Relaxed structures: Fm-3m Au(111) on P4/nmm Ta2Se(001)

14 cells of Au(111) on 9 of Ta2Se(001), with [2-1-1] along [100]; the film is strained by +4.0% and −4.3% in the plane and +0.3% along its normal. The learned potential PET-MAD placed the film on the substrate, for up to three pairs of terminations. DFT then relaxed up to 6 Å on each side of the interface, with the rest of the substrate held and the rest of the film rigid, and the same atoms of each slab alone.

The interface (Au70Se36Ta72), relaxed in r2SCAN+rVV10:
178
Lattice="-10.0992 0 0 -3.3664 -10.0992 0 0 0 43.2" pbc="T T F"
Se -10.102 -8.414 6.78
Se -6.735 -8.414 6.78
Se -3.369 -8.414 6.78
Se -10.102 -5.048 6.78
Se -6.736 -5.048 6.78
Se -3.369 -5.048 6.78
Se -10.102 -1.681 6.78
Se -6.735 -1.681 6.78
Se -3.369 -1.681 6.78
Ta -11.786 -6.736 7.989
Ta -8.419 -6.736 7.989
Ta -5.053 -6.736 7.989
Ta -8.419 -3.37 7.989
Ta -5.053 -3.37 7.989
Ta -1.686 -3.37 7.989
Ta -8.419 -0.003 7.989
Ta -5.053 -0.003 7.989
Ta -1.686 -0.003 7.989
Ta -10.098 -8.415 9.591
Ta -6.732 -8.415 9.591
Ta -3.365 -8.415 9.591
Ta -10.098 -5.049 9.591
Ta -6.732 -5.049 9.591
Ta -3.365 -5.049 9.591
Ta -10.098 -1.683 9.591
Ta -6.732 -1.683 9.591
Ta -3.365 -1.683 9.591
Ta -11.782 -6.733 11.11
Ta -8.416 -6.733 11.11
Ta -5.05 -6.733 11.11
Ta -8.416 -3.366 11.11
Ta -5.05 -3.366 11.11
Ta -1.683 -3.366 11.11
Ta -8.416 0 11.11
Ta -5.05 0 11.11
Ta -1.683 0 11.11
Ta -10.099 -8.416 12.737
Ta -6.733 -8.416 12.737
Ta -3.366 -8.416 12.737
Ta -10.099 -5.05 12.737
Ta -6.733 -5.05 12.737
Ta -3.366 -5.05 12.737
Ta -10.099 -1.683 12.737
Ta -6.733 -1.683 12.737
Ta -3.366 -1.683 12.737
Se -11.782 -6.733 13.95
Se -8.416 -6.733 13.95
Se -5.05 -6.733 13.95
Se -8.416 -3.366 13.95
Se -5.05 -3.366 13.95
Se -1.683 -3.366 13.95
Se -8.416 0 13.95
Se -5.05 0 13.95
Se -1.683 0 13.95
Se -10.099 -8.416 16.727
Se -6.733 -8.416 16.727
Se -3.366 -8.416 16.727
Se -10.099 -5.05 16.727
Se -6.733 -5.05 16.727
Se -3.366 -5.05 16.727
Se -10.099 -1.683 16.727
Se -6.733 -1.683 16.727
Se -3.366 -1.683 16.727
Ta -11.782 -6.733 17.94
Ta -8.416 -6.733 17.94
Ta -5.05 -6.733 17.94
Ta -8.416 -3.366 17.94
Ta -5.05 -3.366 17.94
Ta -1.683 -3.366 17.94
Ta -8.416 0 17.94
Ta -5.05 0 17.94
Ta -1.683 0 17.94
Ta -10.099 -8.416 19.567
Ta -6.733 -8.416 19.567
Ta -3.366 -8.416 19.567
Ta -10.099 -5.05 19.567
Ta -6.733 -5.05 19.567
Ta -3.366 -5.05 19.567
Ta -10.099 -1.683 19.567
Ta -6.733 -1.683 19.567
Ta -3.366 -1.683 19.567
Ta -11.781 -10.098 21.093
Ta -11.782 -6.732 21.093
Ta -8.415 -6.733 21.091
Ta -5.051 -6.733 21.092
Ta -8.415 -3.366 21.092
Ta -5.05 -3.366 21.091
Ta -1.684 -3.368 21.093
Ta -5.05 0 21.091
Ta -1.685 -0.001 21.092
Ta -10.091 -8.419 22.736
Ta -6.738 -8.417 22.732
Ta -3.37 -8.41 22.724
Ta -10.094 -5.056 22.728
Ta -6.731 -5.048 22.731
Ta -3.374 -5.044 22.733
Ta -10.099 -1.685 22.72
Ta -6.726 -1.681 22.735
Ta -3.375 -1.683 22.736
Se -5.053 -10.096 23.959
Se -11.782 -6.732 23.964
Se -8.412 -6.742 23.978
Se -5.055 -6.723 23.971
Se -8.413 -3.372 23.964
Se -5.053 -3.359 23.986
Se -1.684 -3.367 23.962
Se -8.415 0 23.961
Se -5.049 -0.002 23.989
Au -10.718 -8.748 26.84
Au -3.067 -7.405 26.845
Au -8.09 -7.318 26.83
Au -10.489 -5.859 26.838
Au -5.462 -5.931 26.837
Au -2.838 -4.524 26.839
Au -7.841 -4.431 26.846
Au -5.212 -3.029 26.826
Au -2.6 -1.623 26.849
Au -4.968 -0.12 26.826
Au -5.716 -8.824 26.852
Au -10.261 -2.999 26.85
Au -7.592 -1.545 26.851
Au -10.029 -0.157 26.855
Au -9.042 -8.707 29.227
Au -4.007 -8.73 29.242
Au -11.445 -7.261 29.233
Au -6.411 -7.278 29.233
Au -3.766 -5.852 29.237
Au -8.805 -5.819 29.235
Au -11.215 -4.384 29.235
Au -6.16 -4.388 29.227
Au -3.529 -2.968 29.236
Au -8.561 -2.931 29.241
Au -5.914 -1.498 29.225
Au -0.881 -1.507 29.242
Au -3.29 -0.074 29.237
Au -8.315 -0.043 29.238
Au -12.416 -8.656 31.584
Au -7.367 -8.656 31.584
Au -9.771 -7.213 31.584
Au -4.722 -7.213 31.584
Au -7.126 -5.771 31.584
Au -2.077 -5.771 31.584
Au -9.531 -4.328 31.584
Au -4.481 -4.328 31.584
Au -6.886 -2.885 31.584
Au -1.836 -2.885 31.584
Au -9.29 -1.442 31.584
Au -4.241 -1.442 31.584
Au -6.645 0 31.584
Au -1.596 0 31.584
Au -13.378 -10.085 33.959
Au -8.328 -10.085 33.959
Au -10.733 -8.643 33.959
Au -5.683 -8.643 33.959
Au -8.088 -7.2 33.959
Au -3.038 -7.2 33.959
Au -10.492 -5.757 33.959
Au -5.443 -5.757 33.959
Au -7.847 -4.314 33.959
Au -2.797 -4.314 33.959
Au -10.252 -2.872 33.959
Au -5.202 -2.872 33.959
Au -7.607 -1.429 33.959
Au -2.557 -1.429 33.959
Au -11.694 -10.063 36.394
Au -6.644 -10.063 36.394
Au -9.049 -8.62 36.394
Au -3.999 -8.62 36.394
Au -11.453 -7.177 36.394
Au -6.403 -7.177 36.394
Au -8.808 -5.734 36.394
Au -3.758 -5.734 36.394
Au -11.213 -4.292 36.394
Au -6.163 -4.292 36.394
Au -8.568 -2.849 36.394
Au -3.518 -2.849 36.394
Au -5.923 -1.406 36.394
Au -0.873 -1.406 36.394

The strained slab of Fm-3m Au(111) alone (Au70), relaxed in r2SCAN+rVV10:
70
Lattice="-10.0992 0 0 -3.3664 -10.0992 0 0 0 23.04" pbc="T T F"
Au -10.746 -8.814 6.765
Au -5.694 -8.812 6.765
Au -8.101 -7.372 6.766
Au -3.052 -7.372 6.765
Au -10.506 -5.929 6.765
Au -5.455 -5.927 6.765
Au -7.861 -4.486 6.765
Au -2.811 -4.486 6.765
Au -10.266 -3.044 6.765
Au -5.215 -3.042 6.765
Au -7.62 -1.6 6.765
Au -2.57 -1.599 6.765
Au -10.025 -0.159 6.764
Au -4.975 -0.158 6.766
Au -9.061 -8.736 9.17
Au -4.01 -8.736 9.171
Au -11.465 -7.293 9.17
Au -6.415 -7.293 9.17
Au -8.82 -5.851 9.17
Au -3.77 -5.85 9.17
Au -11.224 -4.408 9.17
Au -6.175 -4.408 9.17
Au -8.58 -2.965 9.17
Au -3.529 -2.964 9.17
Au -5.935 -1.523 9.17
Au -0.884 -1.522 9.17
Au -8.339 -0.08 9.169
Au -3.289 -0.079 9.17
Au -12.431 -8.673 11.523
Au -7.381 -8.673 11.523
Au -9.786 -7.23 11.523
Au -4.737 -7.23 11.523
Au -7.141 -5.788 11.523
Au -2.091 -5.788 11.523
Au -9.546 -4.345 11.523
Au -4.496 -4.345 11.523
Au -6.901 -2.902 11.523
Au -1.851 -2.902 11.523
Au -9.305 -1.46 11.523
Au -4.256 -1.46 11.523
Au -6.66 -0.017 11.523
Au -1.611 -0.017 11.523
Au -10.747 -8.66 13.898
Au -5.698 -8.66 13.898
Au -8.102 -7.217 13.898
Au -3.053 -7.217 13.898
Au -10.507 -5.774 13.898
Au -5.457 -5.774 13.898
Au -7.862 -4.332 13.898
Au -2.812 -4.332 13.898
Au -10.267 -2.889 13.898
Au -5.217 -2.889 13.898
Au -7.622 -1.446 13.898
Au -2.572 -1.446 13.898
Au -10.026 -0.003 13.898
Au -4.976 -0.003 13.898
Au -11.708 -10.08 16.333
Au -6.659 -10.08 16.333
Au -9.063 -8.637 16.333
Au -4.014 -8.637 16.333
Au -11.468 -7.194 16.333
Au -6.418 -7.194 16.333
Au -8.823 -5.752 16.333
Au -3.773 -5.752 16.333
Au -11.227 -4.309 16.333
Au -6.178 -4.309 16.333
Au -8.582 -2.866 16.333
Au -3.533 -2.866 16.333
Au -5.937 -1.423 16.333
Au -0.888 -1.423 16.333
